Relaxed surfaces of NaSbSe2 (R-3m)

Miller indices refer to the conventional cell with roughly a = 4.1 Å, c = 20.3 Å. A slab's termination, or an adsorbate's site, needn't be the most stable one. Unless it was free, the lattice is the bulk crystal's, which may come from another functional.

A (10-14) slab (5 Na, 5 Sb and 10 Se atoms), relaxed in r2SCAN+rVV10:
20
Lattice="4.1013 0 0 0 8.4204 0 0 0 26.6706" pbc="T T F"
Se 0 4.62 7.434
Na 2.051 2.424 7.454
Sb 2.051 6.493 7.524
Se 0 0.298 7.577
Se 2.051 6.573 10.137
Sb 0 0.298 10.247
Se 2.051 2.231 10.427
Na 0 4.418 10.365
Sb 2.051 2.213 13.335
Se 0 4.246 13.309
Na 2.051 6.423 13.335
Se 0 0.18 13.361
Se 2.051 2.194 16.243
Na 0 0.007 16.306
Sb 0 4.127 16.423
Se 2.051 6.273 16.534
Se 0 4.127 19.094
Sb 2.051 6.353 19.147
Na 2.051 2.002 19.217
Se 0 8.226 19.236

A (21-34) slab (8 Na, 8 Sb and 16 Se atoms), relaxed in r2SCAN+rVV10:
32
Lattice="7.3541 0 0 2.2873 10.6072 0 0 0 23.967" pbc="T T F"
Se 4.78 2.082 7.481
Se 2.431 7.518 7.535
Na 8.485 10.098 7.55
Sb 3.825 4.698 7.63
Se 5.95 5.717 8.643
Se 1.335 0.487 8.716
Na 7.262 3.099 8.652
Sb 4.406 8.569 8.757
Se 2.441 4.266 9.787
Sb 3.711 1.498 9.852
Na 8.43 6.936 9.983
Se 7.205 9.688 10.184
Na 7.374 0.096 11.34
Se 6.037 2.728 11.281
Se 3.642 8.078 11.295
Sb 4.937 5.111 11.378
Na 1.124 3.622 12.627
Sb 5.848 9.214 12.589
Se 2.461 0.99 12.686
Se 7.143 6.247 12.672
Se 3.58 4.637 13.783
Na 2.355 7.389 13.984
Sb 4.787 2.22 14.115
Se 8.344 10.059 14.18
Sb 6.379 5.756 15.21
Na 1.236 0.619 15.315
Se 7.162 3.231 15.251
Se 4.835 8.608 15.324
Sb 6.96 9.627 16.337
Na 2.3 4.227 16.417
Se 8.354 6.807 16.432
Se 3.718 1.636 16.486

A (10-11) slab (8 Na, 8 Sb and 16 Se atoms), relaxed in r2SCAN+rVV10 with the first 14 atoms held:
32
Lattice="7.3541 0 0 2.2873 7.8773 0 0 0 28.8263" pbc="T T F"
Se 6 0.393 11.802
Se 7.144 4.332 11.802
Na 1.144 1.803 12.662
Na 2.287 5.742 12.662
Se 3.641 3.214 13.522
Se 4.784 7.152 13.522
Sb 4.821 0.736 14.413
Sb 5.964 4.674 14.413
Se 7.144 2.196 15.304
Se 8.288 6.135 15.304
Na 2.287 3.607 16.164
Na 3.431 7.545 16.164
Se 3.641 1.078 17.024
Se 4.784 5.017 17.024
Sb 5.23 4.899 7.698
Se 5.964 2.522 8.292
Se 7.228 6.341 8.38
Na 0.06 0.065 9.167
Na 1.118 3.815 9.224
Se 3.67 5.354 9.792
Se 2.511 1.382 10.099
Sb 4.711 2.714 10.863
Sb 6.036 6.797 10.928
Sb 7.036 6.491 17.898
Sb 6.074 2.695 17.963
Se 8.274 4.028 18.728
Se 7.115 0.056 19.034
Na 2.313 1.595 19.602
Na 3.37 5.345 19.659
Se 5.844 6.946 20.446
Se 4.821 2.888 20.535
Sb 5.555 0.511 21.128

A (10-17) slab (14 Na, 14 Sb and 28 Se atoms), relaxed in r2SCAN+rVV10:
56
Lattice="8.2026 0 0 -2.0507 10.824 0 0 0 30.8127" pbc="T T F"
Na 6.166 10.684 7.525
Se -0.039 8.789 8.046
Se 4.148 8.81 8.052
Sb 6.138 6.965 8.556
Sb 2.036 6.415 8.699
Se 0.054 4.744 9.029
Se 4.055 4.795 9.11
Na 2.073 2.802 9.811
Na 6.128 2.856 9.82
Se -0.038 0.716 10.24
Se 4.121 0.642 10.262
Sb 0.027 9.52 10.623
Sb 4.111 9.604 10.612
Se 2.015 7.481 11.143
Se 6.173 7.476 11.129
Na 0 5.374 11.903
Na 4.102 5.4 11.955
Se 2.03 3.333 12.668
Se 6.179 3.342 12.669
Sb 4.099 1.269 13.136
Sb -0.003 1.406 13.206
Se 0.031 10.218 13.627
Se 4.08 10.244 13.647
Na 2.059 8.164 14.268
Na 6.144 8.208 14.29
Se -0.029 6.1 14.905
Se 4.128 6.069 14.875
Sb 2.081 4.065 15.409
Sb 6.122 4.148 15.404
Se 0.029 2.113 15.907
Se 4.074 2.144 15.938
Na 2.059 0.005 16.523
Na 6.143 0.049 16.544
Se 2.072 8.792 17.165
Se 6.121 8.819 17.185
Sb 0.003 6.807 17.607
Sb 4.103 6.944 17.676
Se 2.024 4.871 18.144
Se 6.173 4.88 18.145
Na 0 2.839 18.91
Na 4.1 2.813 18.858
Se 2.029 0.737 19.684
Se 6.188 0.732 19.669
Sb 2.041 9.432 20.201
Sb 6.125 9.516 20.19
Se 0.038 7.497 20.573
Se 4.082 7.57 20.551
Na 2.074 5.357 20.993
Na 6.129 5.411 21.002
Se 4.148 3.418 21.703
Se -0.054 3.468 21.784
Sb 6.167 1.797 22.114
Sb 2.064 1.248 22.257
Se 2.004 10.227 22.761
Se 6.191 10.248 22.766
Na -0.014 8.352 23.288
